Relaxed structures from a DFT study of these cases:
- (cyclopentadienyl)tris(dimethylamido)hafnium adsorbed on a full inhibitor layer of butanoic acid (bound by nPrCOOH → C4H7O* + O* + ½ H2; 4.0 per nm²) on bare W(110)
- the reaction HfCp(NMe2)3 → C11H22HfN3* + H* (by C-H scission; HfCp(NMe2)3 = (cyclopentadienyl)tris(dimethylamido)hafnium) at a full inhibitor layer of butanoic acid (bound by nPrCOOH → C4H7O* + O* + ½ H2; 4.0 per nm²) on bare W(110)
- the reaction HfCp(NMe2)3 → Hf(C5H5)(NMe2)2* + NMe2* (HfCp(NMe2)3 = (cyclopentadienyl)tris(dimethylamido)hafnium) at a full inhibitor layer of butanoic acid (bound by nPrCOOH → C4H7O* + O* + ½ H2; 4.0 per nm²) on bare W(110)
- the reaction [O]* + HfCp(NMe2)3 → NMe2* + [O]Hf(C5H5)(NMe2)2 (HfCp(NMe2)3 = (cyclopentadienyl)tris(dimethylamido)hafnium) at a full inhibitor layer of butanoic acid (bound by nPrCOOH → C4H7O* + O* + ½ H2; 4.0 per nm²) on bare W(110)
- (cyclopentadienyl)tris(dimethylamido)hafnium adsorbed on a full inhibitor layer of butanoic acid (bound by nPrCOOH → C4H7O* + O* + ½ H2; 4.0 per nm²), less one molecule per cell, on bare W(110)
- the reaction HfCp(NMe2)3 → C11H22HfN3* + H* (by C-H scission; HfCp(NMe2)3 = (cyclopentadienyl)tris(dimethylamido)hafnium) at a full inhibitor layer of butanoic acid (bound by nPrCOOH → C4H7O* + O* + ½ H2; 4.0 per nm²), less one molecule per cell, on bare W(110)

They can include metastable forms and reference structures, such as a clean host or a free molecule. Learned potentials proposed many of the starting structures, and made any amorphous part.

A slab (C35H65HfN3O12W84), relaxed in r2SCAN+rVV10 with the first 42 atoms held:
200
Lattice="12.9382 0 0 -5.9863 11.47 0 0 0 30" pbc="T T F"
W 3.862 0.273 6
W 11.586 0.819 6
W 6.373 1.365 6
W 1.159 1.912 6
W 8.883 2.458 6
W 3.669 3.004 6
W -1.545 3.55 6
W 6.179 4.096 6
W 0.965 4.643 6
W 8.69 5.189 6
W 3.476 5.735 6
W -1.738 6.281 6
W 5.986 6.827 6
W 0.772 7.374 6
W 8.497 7.92 6
W 3.283 8.466 6
W -1.931 9.012 6
W 5.793 9.558 6
W 0.579 10.104 6
W -4.635 10.651 6
W 3.09 11.197 6
W 0 0 8.235
W 7.724 0.546 8.235
W 2.51 1.092 8.235
W 10.235 1.639 8.235
W 5.021 2.185 8.235
W -0.193 2.731 8.235
W 7.531 3.277 8.235
W 2.317 3.823 8.235
W 10.042 4.37 8.235
W 4.828 4.916 8.235
W -0.386 5.462 8.235
W 7.338 6.008 8.235
W 2.124 6.554 8.235
W -3.09 7.101 8.235
W 4.635 7.647 8.235
W -0.579 8.193 8.235
W 7.145 8.739 8.235
W 1.931 9.285 8.235
W -3.283 9.832 8.235
W 4.441 10.378 8.235
W -0.772 10.924 8.235
W 1.152 1.892 10.448
W -1.538 3.546 10.444
W 3.865 0.263 10.507
W 11.582 0.818 10.493
W 6.353 1.359 10.505
W 8.875 2.457 10.488
W 3.673 3.001 10.47
W 6.195 4.103 10.461
W 0.975 4.625 10.478
W 8.692 5.178 10.457
W 3.517 5.734 10.477
W -1.736 6.266 10.484
W 5.993 6.836 10.48
W 0.792 7.381 10.466
W 8.483 7.896 10.475
W 3.24 8.48 10.466
W -1.952 9.022 10.477
W 5.788 9.553 10.475
W 0.564 10.083 10.521
W -4.656 10.645 10.46
W 3.054 11.185 10.484
W 10.193 1.627 12.56
W 2.315 3.755 12.591
W -0.363 5.497 12.619
W -3.111 7.114 12.599
W 0.078 0.066 12.688
W 7.604 0.466 12.746
W 2.538 1.065 12.676
W 5.122 2.234 12.678
W -0.255 2.724 12.707
W 7.608 3.349 12.662
W 10.087 4.315 12.713
W 4.81 4.926 12.692
W 7.212 6.005 12.708
W 2.131 6.443 12.713
W 4.547 7.736 12.663
W -0.595 8.078 12.722
W 7.106 8.804 12.735
W -3.381 9.704 12.661
W 4.49 10.37 12.711
W -0.862 10.883 12.728
W 1.921 9.265 12.855
O 4.221 0.868 13.868
O 6.778 1.947 13.916
O -1.163 4.115 13.921
O 3.155 5.054 13.891
O 3.025 7.833 13.918
O 6.122 10.205 13.963
O 9.419 0.41 14.069
O 9.368 5.705 14.13
O 1.423 2.549 14.181
C 8.317 4.726 14.224
C 5.599 6.767 14.239
C -2.154 8.498 14.188
O -2.085 9.931 14.24
C 0.821 1.273 14.287
C 0.622 6.859 14.253
O 6.913 7.344 14.263
O 0.645 8.304 14.346
C 2.841 10.593 14.316
H -2.16 6.867 15.543
H 11.437 1.244 15.601
H 1.028 5.234 15.55
C 0.504 6.194 15.612
C -2.322 7.945 15.578
C 0.606 0.869 15.719
H 7.171 3.782 15.728
C 8.064 4.407 15.666
H 4.106 6.205 15.659
C 5.148 6.527 15.659
H 8.492 7.73 15.662
H -5.436 11.246 15.748
H -0.536 5.945 15.846
C 2.76 10.382 15.797
H 3.641 1.96 15.869
H 9.454 2.775 15.851
H 4.788 8.626 15.922
H 2.552 9.327 15.986
H 0.712 10.985 16.017
H 5.724 5.723 16.128
H 7.847 0.833 16.17
H 7.839 5.347 16.189
H -1.508 8.371 16.181
H 3.738 10.617 16.239
H 1.471 1.173 16.325
C -0.69 1.433 16.313
H 10.137 4.338 16.253
C -3.662 8.185 16.265
H -3.882 9.255 16.312
H -0.613 2.523 16.411
C 9.24 3.72 16.365
H 6.374 8.118 16.443
C 1.684 11.257 16.447
C 5.319 7.832 16.455
C 3.915 2.708 16.597
H 2.172 7.084 16.627
H -2.62 10.846 16.573
H 0.71 8.047 16.69
C 1.087 7.024 16.756
H 6.076 2.3 16.879
H 2.003 3.763 16.984
H 4.847 0.138 17.137
C 5.207 2.89 17.131
C 3.056 3.656 17.197
C -2.004 11.029 17.463
H 5.849 11.168 17.531
C 11.916 0.783 17.647
H 9.464 6.497 17.602
C -3.668 7.572 17.659
C 8.952 3.467 17.839
H -1.628 10.055 17.814
C 4.837 7.752 17.895
H 10.967 1.149 18.043
H 8.126 2.764 17.972
H 3.772 7.52 17.956
C 1.662 11.112 17.96
C 5.152 3.961 18.062
C 3.819 4.435 18.1
C 0.73 6.438 18.113
H 1.058 5.402 18.205
H 8.309 7.716 18.159
H -0.354 6.453 18.267
H -2.894 8.011 18.294
H 1.442 10.082 18.256
H -4.495 10.567 18.261
H 6.891 0.288 18.412
H -0.247 0.977 18.391
H 9.824 3.056 18.351
H 8.679 4.395 18.35
H 4.997 8.705 18.407
H 2.63 11.382 18.392
N 3.255 0.247 18.51
H 5.375 6.981 18.452
H 5.987 4.353 18.622
H 3.447 5.239 18.716
H 0.895 3.114 18.928
H 1.188 7.005 18.928
C -3.798 10.9 19.046
Hf 3.801 2.108 19.11
H -3.402 9.992 19.526
H -4.365 11.456 19.794
C 1.004 3.104 20.015
N 5.309 1.666 20.417
H 0.202 2.467 20.417
N 2.308 2.614 20.409
H 0.818 4.125 20.384
H -0.95 11.054 20.391
H 6.692 0.1 20.771
H 7.214 2.519 20.801
H 5.862 3.668 20.783
C 5.626 0.34 20.91
C 6.152 2.653 21.061
C 2.408 2.573 21.856
H 5.42 0.257 21.989
H 3.387 2.205 22.164
H 6.078 2.584 22.157
H 1.642 1.912 22.289
H 2.257 3.569 22.299

A slab (C35H65HfN3O12W84), relaxed in r2SCAN+rVV10 with the first 42 atoms held:
200
Lattice="12.9382 0 0 -5.9863 11.47 0 0 0 30" pbc="T T F"
W 3.862 0.273 6
W 11.586 0.819 6
W 6.373 1.365 6
W 1.159 1.912 6
W 8.883 2.458 6
W 3.669 3.004 6
W -1.545 3.55 6
W 6.179 4.096 6
W 0.965 4.643 6
W 8.69 5.189 6
W 3.476 5.735 6
W -1.738 6.281 6
W 5.986 6.827 6
W 0.772 7.374 6
W 8.497 7.92 6
W 3.283 8.466 6
W -1.931 9.012 6
W 5.793 9.558 6
W 0.579 10.104 6
W -4.635 10.651 6
W 3.09 11.197 6
W 0 0 8.235
W 7.724 0.546 8.235
W 2.51 1.092 8.235
W 10.235 1.639 8.235
W 5.021 2.185 8.235
W -0.193 2.731 8.235
W 7.531 3.277 8.235
W 2.317 3.823 8.235
W 10.042 4.37 8.235
W 4.828 4.916 8.235
W -0.386 5.462 8.235
W 7.338 6.008 8.235
W 2.124 6.554 8.235
W -3.09 7.101 8.235
W 4.635 7.647 8.235
W -0.579 8.193 8.235
W 7.145 8.739 8.235
W 1.931 9.285 8.235
W -3.283 9.832 8.235
W 4.441 10.378 8.235
W -0.772 10.924 8.235
W -1.537 3.547 10.443
W 3.864 0.261 10.509
W 11.581 0.817 10.495
W 6.352 1.358 10.506
W 1.152 1.89 10.451
W 8.876 2.456 10.487
W 3.672 3 10.47
W 6.195 4.103 10.46
W 0.974 4.625 10.477
W 8.694 5.178 10.457
W 3.517 5.736 10.475
W -1.735 6.266 10.483
W 5.994 6.836 10.48
W 0.792 7.382 10.465
W 8.485 7.897 10.475
W 3.241 8.48 10.466
W -1.953 9.022 10.478
W 5.79 9.552 10.475
W 0.563 10.083 10.522
W -4.657 10.645 10.462
W 3.053 11.185 10.484
W 10.192 1.628 12.561
W 2.316 3.759 12.584
W -0.363 5.5 12.619
W -3.112 7.113 12.601
W 0.082 0.061 12.699
W 7.604 0.467 12.748
W 2.534 1.065 12.682
W 5.123 2.234 12.679
W -0.26 2.723 12.705
W 7.607 3.349 12.659
W 10.086 4.317 12.711
W 4.81 4.923 12.689
W 7.212 6.005 12.708
W 2.132 6.446 12.709
W 4.55 7.733 12.667
W -0.596 8.081 12.721
W 7.107 8.798 12.736
W -3.382 9.706 12.663
W 4.494 10.368 12.705
W -0.865 10.885 12.731
W 1.921 9.266 12.851
O 4.219 0.873 13.873
O 6.779 1.948 13.919
O -1.159 4.122 13.919
O 3.153 5.054 13.887
O 3.026 7.833 13.918
O 6.12 10.195 13.965
O 9.431 0.408 14.066
O 9.367 5.698 14.133
O 1.461 2.53 14.154
C 8.307 4.727 14.22
C 5.597 6.751 14.241
C -2.149 8.5 14.188
O -2.088 9.933 14.246
C 0.779 1.291 14.294
C 0.625 6.863 14.25
O 6.906 7.339 14.266
O 0.649 8.309 14.34
C 2.851 10.59 14.309
H -2.149 6.86 15.531
H 1.087 5.266 15.567
C 0.525 6.206 15.615
H 8.497 7.746 15.648
C -2.313 7.936 15.575
C 0.571 0.98 15.748
H 9.328 2.668 15.743
H 7.123 3.814 15.713
C 8.051 4.387 15.658
H 4.113 6.153 15.659
C 5.153 6.484 15.659
H -0.507 5.919 15.845
C 2.801 10.365 15.787
H -5.827 11.44 15.828
H 3.562 1.864 15.98
H 11.585 1.91 15.992
H 4.763 8.569 15.97
H 2.59 9.31 15.971
H 5.738 5.677 16.112
H 0.763 10.971 16.084
H 7.907 0.815 16.198
H -0.009 3.001 16.233
H 10.124 4.156 16.22
H 7.89 5.323 16.211
H -1.499 8.36 16.179
H 3.793 10.588 16.206
H 1.548 0.978 16.251
C 9.187 3.596 16.311
C -3.651 8.172 16.266
H -3.859 9.242 16.346
C -0.356 1.984 16.441
C 5.314 7.774 16.479
H 6.364 8.078 16.461
C 1.752 11.239 16.477
H 2.155 7.163 16.627
C 3.863 2.606 16.703
H 0.662 8.075 16.684
H -2.399 10.723 16.694
H 6.047 2.25 16.811
C 1.073 7.065 16.754
C 5.187 2.813 17.146
H 1.957 3.598 17.265
C 3.028 3.524 17.381
H 9.449 6.436 17.544
H -0.981 11.424 17.468
C -3.669 7.512 17.638
C -1.902 10.866 17.663
C 8.897 3.276 17.771
C -0.425 1.747 17.942
H 7.968 2.711 17.878
C 4.851 7.651 17.922
H 3.796 7.377 17.987
H -1.595 9.876 18.038
C 1.796 11.085 17.989
C 5.176 3.876 18.086
C 0.734 6.468 18.109
H 8.308 7.65 18.141
H -4.546 10.586 18.133
H 12.082 0.768 18.169
H 9.694 2.676 18.212
C 3.841 4.313 18.231
H 1.083 5.437 18.18
H -0.349 6.458 18.268
H -2.891 7.916 18.29
H 1.579 10.054 18.285
H 0.572 1.778 18.39
H -1.033 2.508 18.435
H 8.797 4.189 18.365
H 2.787 11.339 18.375
H 7.055 0.266 18.48
H 5.421 6.888 18.457
H 4.981 8.599 18.45
N 3.257 0.096 18.624
H 6.039 4.288 18.586
H 3.5 5.099 18.888
H 1.187 7.032 18.927
C -3.909 10.824 18.999
Hf 3.941 1.928 19.15
H -3.644 9.867 19.473
H 1.438 4.041 19.648
H -4.507 11.399 19.707
N 5.585 1.369 20.269
H 6.572 3.231 20.38
H 7.646 1.824 20.458
N 2.525 2.47 20.514
H -1.028 10.838 20.46
C 1.502 3.486 20.582
H 0.718 11.084 20.66
C 6.658 2.212 20.757
H 0.513 3.043 20.773
C 5.713 0.048 20.859
H 1.694 4.204 21.394
H 3.288 0.903 21.711
C 2.546 1.703 21.751
H 1.567 1.239 21.944
H 6.657 2.266 21.856
H 5.599 0.083 21.954
H 2.785 2.337 22.617

A slab (C35H65HfN3O12W84), relaxed in r2SCAN+rVV10 with the first 42 atoms held:
200
Lattice="12.9382 0 0 -5.9863 11.47 0 0 0 30" pbc="T T F"
W 3.862 0.273 6
W 11.586 0.819 6
W 6.373 1.365 6
W 1.159 1.912 6
W 8.883 2.458 6
W 3.669 3.004 6
W -1.545 3.55 6
W 6.179 4.096 6
W 0.965 4.643 6
W 8.69 5.189 6
W 3.476 5.735 6
W -1.738 6.281 6
W 5.986 6.827 6
W 0.772 7.374 6
W 8.497 7.92 6
W 3.283 8.466 6
W -1.931 9.012 6
W 5.793 9.558 6
W 0.579 10.104 6
W -4.635 10.651 6
W 3.09 11.197 6
W 0 0 8.235
W 7.724 0.546 8.235
W 2.51 1.092 8.235
W 10.235 1.639 8.235
W 5.021 2.185 8.235
W -0.193 2.731 8.235
W 7.531 3.277 8.235
W 2.317 3.823 8.235
W 10.042 4.37 8.235
W 4.828 4.916 8.235
W -0.386 5.462 8.235
W 7.338 6.008 8.235
W 2.124 6.554 8.235
W -3.09 7.101 8.235
W 4.635 7.647 8.235
W -0.579 8.193 8.235
W 7.145 8.739 8.235
W 1.931 9.285 8.235
W -3.283 9.832 8.235
W 4.441 10.378 8.235
W -0.772 10.924 8.235
W 1.151 1.895 10.442
W -1.541 3.544 10.442
W 3.869 0.274 10.506
W 11.586 0.813 10.484
W 6.361 1.353 10.486
W 8.877 2.448 10.473
W 3.679 3.011 10.478
W 6.196 4.107 10.479
W 0.972 4.633 10.474
W 8.692 5.18 10.452
W 3.507 5.742 10.465
W -1.74 6.273 10.479
W 5.995 6.833 10.487
W 0.784 7.387 10.467
W 8.485 7.899 10.482
W 3.237 8.478 10.476
W -1.951 9.031 10.482
W 5.786 9.547 10.48
W 0.561 10.083 10.521
W -4.655 10.644 10.46
W 3.057 11.177 10.481
W 10.198 1.611 12.543
W 7.657 3.307 12.641
W 2.299 3.76 12.578
W -0.385 5.504 12.606
W -3.098 7.115 12.597
W 0.063 0.074 12.678
W 7.595 0.459 12.74
W 2.536 1.067 12.676
W 5.108 2.241 12.701
W -0.259 2.725 12.71
W 10.089 4.322 12.699
W 4.824 4.961 12.718
W 7.248 6.012 12.73
W 2.142 6.444 12.718
W 4.558 7.71 12.679
W -0.603 8.079 12.74
W 7.098 8.809 12.747
W -3.386 9.717 12.663
W 4.492 10.365 12.712
W -0.865 10.906 12.727
W 1.901 9.263 12.859
O 4.2 0.873 13.899
O 6.827 1.92 13.926
O -1.182 4.107 13.921
O 3.092 5.057 13.915
O 3.029 7.836 13.931
H 5.102 3.627 13.981
O 6.119 10.223 13.981
O 9.393 0.416 14.057
O 9.305 5.685 14.118
O 1.364 2.595 14.211
C 8.265 4.677 14.215
C 0.614 6.831 14.238
C -2.193 8.515 14.204
O -2.052 9.941 14.234
C 0.87 1.262 14.266
C 5.628 6.755 14.257
O 6.946 7.34 14.299
C 2.863 10.566 14.307
O 0.629 8.278 14.384
H 3.706 3.199 15.242
H 0.707 5.061 15.377
H 11.504 1.01 15.58
C 0.496 6.117 15.571
H -2.623 6.971 15.625
C -2.453 8.05 15.616
C 0.691 0.785 15.681
H 9.426 2.668 15.73
C 8.07 4.334 15.665
H 4.19 6.033 15.655
C 5.199 6.448 15.671
H -4.501 8.706 15.666
H -5.254 11.162 15.665
H 5.44 1.881 15.797
H 7.172 3.712 15.757
C 2.839 10.359 15.791
H -0.533 6.151 15.951
H 2.624 9.307 15.985
H 10.173 4.205 16.12
H 5.86 5.694 16.117
H 2.35 7.049 16.147
H 4.547 8.444 16.06
H 7.891 0.799 16.158
H 7.895 5.266 16.222
H -1.532 8.237 16.184
H 3.839 10.578 16.192
H 0.806 10.902 16.212
H 1.541 1.13 16.29
C 12.297 1.201 16.311
C 3.438 3.304 16.288
C 9.269 3.606 16.275
C -3.617 8.76 16.31
H 6.229 8.172 16.447
H -3.376 9.822 16.426
H -0.655 2.281 16.498
C 5.233 7.727 16.513
C 1.808 11.236 16.508
H 2.676 4.03 16.555
C 1.459 6.655 16.642
H 4.553 0.641 16.696
C 5.019 1.627 16.771
H 0.573 8.604 16.964
N 4.015 2.608 17.199
H 1.797 5.822 17.272
H 5.945 10.811 17.342
H 5.821 1.586 17.508
H 8.695 7.093 17.544
C 0.841 7.717 17.54
C 12.013 0.407 17.578
C -3.933 8.136 17.663
C 9.07 3.325 17.757
H 8.19 2.693 17.916
H 0.621 3.935 17.858
H -0.071 7.344 18.018
C 4.873 7.483 17.97
C 1.985 11.172 18.019
H 11.079 0.719 18.051
H 1.325 2.339 18.132
H 3.916 6.958 18.058
H 9.929 2.806 18.188
H 8.193 8.665 18.17
H 8.927 0.137 18.318
H -0.125 0.518 18.313
H 8.921 4.251 18.321
H 1.536 8.017 18.33
H -3.061 8.145 18.324
H 1.963 10.142 18.377
H 7.183 0.245 18.547
H 5.638 6.876 18.462
H 4.79 8.423 18.525
C 0.928 3.229 18.642
H 6.145 4.429 18.552
H -2.216 10.43 18.964
H 0.03 2.907 19.184
H 5.033 0.141 19.299
Hf 3.582 2.718 19.354
N 1.921 3.817 19.535
C 5.705 4.062 19.469
H 1.065 5.74 19.509
N 3.073 0.796 19.743
H 6.647 2.053 19.7
H -4.542 10.926 19.677
C -1.907 11.22 19.661
C 5.96 2.801 20.069
H 4.365 5.723 20.079
C 1.394 4.974 20.221
C 1.838 0.273 20.294
C 4.775 4.746 20.281
H 1.077 1.052 20.358
H -1.729 10.753 20.641
H 0.524 4.702 20.835
H 2.147 5.414 20.873
C 5.181 2.703 21.244
H -3.989 11.341 21.306
C 4.439 3.904 21.37
H 5.15 1.86 21.918
H 3.74 4.133 22.16

A slab (C24H42O12W84), relaxed in r2SCAN+rVV10 with the first 42 atoms held:
162
Lattice="12.9382 0 0 -5.9863 11.47 0 0 0 27.5" pbc="T T F"
W 3.862 0.273 6
W 11.586 0.819 6
W 6.373 1.365 6
W 1.159 1.912 6
W 8.883 2.458 6
W 3.669 3.004 6
W -1.545 3.55 6
W 6.179 4.096 6
W 0.965 4.643 6
W 8.69 5.189 6
W 3.476 5.735 6
W -1.738 6.281 6
W 5.986 6.827 6
W 0.772 7.374 6
W 8.497 7.92 6
W 3.283 8.466 6
W -1.931 9.012 6
W 5.793 9.558 6
W 0.579 10.104 6
W -4.635 10.651 6
W 3.09 11.197 6
W 0 0 8.235
W 7.724 0.546 8.235
W 2.51 1.092 8.235
W 10.235 1.639 8.235
W 5.021 2.185 8.235
W -0.193 2.731 8.235
W 7.531 3.277 8.235
W 2.317 3.823 8.235
W 10.042 4.37 8.235
W 4.828 4.916 8.235
W -0.386 5.462 8.235
W 7.338 6.008 8.235
W 2.124 6.554 8.235
W -3.09 7.101 8.235
W 4.635 7.647 8.235
W -0.579 8.193 8.235
W 7.145 8.739 8.235
W 1.931 9.285 8.235
W -3.283 9.832 8.235
W 4.441 10.378 8.235
W -0.772 10.924 8.235
W 1.152 1.891 10.446
W -1.538 3.544 10.441
W 3.865 0.263 10.502
W 11.581 0.814 10.491
W 6.353 1.361 10.499
W 8.875 2.455 10.487
W 3.673 3.003 10.467
W 6.196 4.105 10.459
W 0.974 4.627 10.475
W 8.694 5.18 10.457
W 3.516 5.736 10.476
W -1.737 6.267 10.482
W 5.996 6.835 10.485
W 0.788 7.384 10.474
W 8.486 7.897 10.481
W 3.238 8.477 10.471
W -1.95 9.023 10.48
W 5.786 9.548 10.481
W 0.565 10.083 10.523
W -4.658 10.644 10.458
W 3.053 11.182 10.485
W 10.197 1.619 12.557
W 2.312 3.756 12.584
W -0.373 5.496 12.614
W -3.095 7.108 12.605
W 0.07 0.067 12.686
W 7.606 0.469 12.742
W 2.54 1.064 12.673
W 5.12 2.233 12.672
W -0.258 2.723 12.702
W 7.602 3.354 12.662
W 10.086 4.309 12.703
W 4.809 4.925 12.681
W 7.217 6.01 12.72
W 2.127 6.446 12.718
W 4.554 7.725 12.68
W -0.597 8.074 12.741
W 7.105 8.806 12.742
W -3.38 9.712 12.654
W 4.486 10.361 12.713
W -0.852 10.885 12.718
W 1.921 9.263 12.871
O 4.222 0.873 13.86
O 6.776 1.951 13.909
O -1.173 4.108 13.915
O 3.152 5.046 13.888
O 3.024 7.829 13.93
O 6.117 10.206 13.968
O 9.427 0.404 14.067
O 9.333 5.699 14.12
O 1.427 2.548 14.164
C 8.322 4.685 14.232
C -2.201 8.516 14.209
O -2.045 9.938 14.218
C 0.83 1.269 14.277
C 0.614 6.843 14.255
C 5.63 6.774 14.252
O 6.94 7.353 14.293
C 2.806 10.611 14.329
O 0.632 8.284 14.384
H 0.656 5.066 15.389
H 4.209 5.958 15.625
C 0.48 6.127 15.582
C 5.204 6.401 15.649
C -2.468 8.073 15.625
C 0.668 0.858 15.712
H 11.482 1.138 15.705
C 8.121 4.354 15.682
H -2.641 6.996 15.653
H -4.518 8.724 15.666
H -5.345 11.235 15.741
H 9.519 2.729 15.845
H 7.247 3.702 15.779
C 2.722 10.429 15.814
H -0.545 6.198 15.964
H 2.47 9.387 16.023
H 7.836 0.913 16.094
H 10.227 4.306 16.143
H 5.883 5.647 16.061
H 0.691 11.071 16.12
H 7.902 5.291 16.214
H 2.362 7.007 16.156
H -1.547 8.267 16.191
H 4.483 8.353 16.169
H 3.716 10.626 16.242
H 1.55 1.187 16.275
C 9.339 3.694 16.332
C -3.629 8.804 16.301
C -0.614 1.389 16.36
H -0.578 2.482 16.419
H -3.387 9.868 16.378
H 6.19 8.123 16.493
C 1.691 11.364 16.46
C 5.212 7.637 16.557
C 1.466 6.625 16.652
H 0.572 8.57 17.007
H 1.784 5.766 17.25
H 8.719 7.178 17.607
C 0.879 7.686 17.571
C 12.108 0.771 17.734
C -3.928 8.23 17.679
H 6.07 11.151 17.657
C 9.135 3.508 17.828
H 8.269 2.874 18.032
C 4.902 7.284 18.005
C 1.772 11.345 17.98
H 3.937 6.781 18.094
H -0.001 7.303 18.096
H 11.177 1.116 18.187
H 8.193 8.767 18.165
H 8.736 0.224 18.321
H 10.007 3.046 18.295
H 8.967 4.469 18.321
H 1.606 8 18.324
H -3.053 8.288 18.332
H 6.998 0.522 18.421
H -0.013 1.017 18.416
H 5.663 6.615 18.416
H 1.624 10.338 18.374
H 4.872 8.179 18.632

A slab (C31H58HfN3O10W84), relaxed in r2SCAN+rVV10 with the first 42 atoms held:
187
Lattice="12.9382 0 0 -5.9863 11.47 0 0 0 27.5" pbc="T T F"
W 3.862 0.273 6
W 11.586 0.819 6
W 6.373 1.365 6
W 1.159 1.912 6
W 8.883 2.458 6
W 3.669 3.004 6
W -1.545 3.55 6
W 6.179 4.096 6
W 0.965 4.643 6
W 8.69 5.189 6
W 3.476 5.735 6
W -1.738 6.281 6
W 5.986 6.827 6
W 0.772 7.374 6
W 8.497 7.92 6
W 3.283 8.466 6
W -1.931 9.012 6
W 5.793 9.558 6
W 0.579 10.104 6
W -4.635 10.651 6
W 3.09 11.197 6
W 0 0 8.235
W 7.724 0.546 8.235
W 2.51 1.092 8.235
W 10.235 1.639 8.235
W 5.021 2.185 8.235
W -0.193 2.731 8.235
W 7.531 3.277 8.235
W 2.317 3.823 8.235
W 10.042 4.37 8.235
W 4.828 4.916 8.235
W -0.386 5.462 8.235
W 7.338 6.008 8.235
W 2.124 6.554 8.235
W -3.09 7.101 8.235
W 4.635 7.647 8.235
W -0.579 8.193 8.235
W 7.145 8.739 8.235
W 1.931 9.285 8.235
W -3.283 9.832 8.235
W 4.441 10.378 8.235
W -0.772 10.924 8.235
W -1.537 3.549 10.44
W 3.242 8.473 10.426
W 3.868 0.249 10.497
W 11.583 0.818 10.505
W 6.355 1.361 10.493
W 1.147 1.893 10.467
W 8.881 2.457 10.476
W 3.665 2.991 10.486
W 6.198 4.112 10.451
W 0.979 4.633 10.489
W 8.686 5.188 10.456
W 3.504 5.702 10.455
W -1.73 6.274 10.488
W 5.992 6.83 10.471
W 0.799 7.384 10.451
W 8.483 7.905 10.48
W -1.953 9.017 10.483
W 5.8 9.571 10.486
W 0.571 10.078 10.503
W -4.654 10.663 10.499
W 3.065 11.187 10.469
W 10.173 1.612 12.555
W -0.35 5.512 12.604
W -3.106 7.125 12.606
W 4.557 7.662 12.57
W 7.616 0.506 12.705
W 2.575 1.101 12.737
W 5.154 2.254 12.658
W -0.194 2.724 12.723
W 7.608 3.374 12.659
W 2.28 3.731 12.7
W 10.085 4.313 12.674
W 4.795 4.934 12.686
W 7.209 6.028 12.721
W 2.176 6.521 12.7
W -0.549 8.083 12.732
W -3.376 9.696 12.692
W 4.436 10.273 12.693
W -0.853 10.864 12.688
W 0.033 0.068 12.844
W 7.123 8.79 12.752
W 1.93 9.333 12.768
O 4.425 0.854 13.842
O 6.805 1.958 13.901
O -1.225 4.211 13.889
O 3.146 5.051 13.929
O 5.991 10.1 13.955
O 9.391 0.434 14.09
O 9.257 5.718 14.121
C 8.308 4.663 14.229
C -2.103 8.457 14.2
C 5.484 6.89 14.28
C 0.902 7.069 14.302
O 6.842 7.345 14.297
O 0.761 8.481 14.344
O -2.047 9.898 14.26
C 2.787 10.626 14.287
C -0.073 1.711 14.831
C 2.274 2.257 14.767
C 0.906 2.841 14.757
C 2.121 0.783 14.916
C 0.682 0.451 14.961
H 2.904 0.108 15.243
H 3.136 2.785 15.161
H 11.917 1.863 15.331
H 0.658 3.765 15.263
H -2.128 6.811 15.53
H -5.677 11.062 15.515
H 8.51 7.757 15.608
C -2.291 7.89 15.582
H 7.093 3.747 15.694
C 8.006 4.352 15.667
H 1.378 5.568 15.685
H -0.319 5.993 15.748
H 4.006 6.275 15.664
C 0.689 6.414 15.657
C 5.068 6.52 15.679
C 2.663 10.391 15.764
H 9.318 2.667 15.882
H 2.503 9.327 15.941
H 5.604 5.63 16.039
H 0.581 10.86 15.991
H 7.621 0.784 16.119
H 7.791 5.296 16.185
H -1.482 8.301 16.202
H 3.622 10.661 16.228
C -3.637 8.118 16.265
H 4.764 8.554 16.3
C 9.111 3.605 16.414
H 10.038 4.19 16.387
H -3.823 9.188 16.416
C 1.536 11.203 16.408
C 5.328 7.682 16.645
H 6.383 7.963 16.592
H 0.579 8.327 16.638
H 3.387 4.563 16.781
C 0.957 7.327 16.859
H 2.039 7.436 16.995
H 1.68 4.257 17.139
H -1.767 11.444 17.126
Hf 1.686 1.434 17.178
H 12.002 0.001 17.333
H 10.902 1.387 17.307
H 9.47 6.305 17.427
C 2.694 4.17 17.539
C -3.695 7.363 17.588
H -2.19 9.805 17.619
C 8.683 3.32 17.848
C 11.712 0.906 17.876
H 7.773 2.713 17.862
N 2.985 2.799 17.9
H 5.088 3 17.894
C -2.248 10.857 17.918
C 1.54 11.071 17.925
H -0.775 6.748 18.017
H 8.254 7.423 18.049
N -0.092 1.787 18.081
C 0.308 6.823 18.141
C 4.958 7.333 18.08
N -3.62 11.286 18.139
H 3.896 7.091 18.173
H 1.411 10.029 18.233
H -2.966 7.742 18.31
H 2.487 11.425 18.344
H 6.725 0.187 18.379
H 9.448 2.783 18.41
H -1.155 3.603 18.354
H 8.467 4.249 18.384
H 2.744 4.831 18.416
H 0.67 5.834 18.425
H 5.521 6.462 18.429
C 4.266 2.698 18.562
H 11.286 0.583 18.839
H 5.169 8.163 18.758
H -1.648 10.973 18.831
H 4.453 1.68 18.897
C -0.447 2.943 18.879
H 0.504 7.499 18.976
H -4.325 9.495 19.016
H 0.442 3.525 19.126
C -4.25 10.566 19.23
H 4.305 3.356 19.441
H -5.252 10.955 19.41
H -0.921 2.64 19.824
H -3.67 10.679 20.157
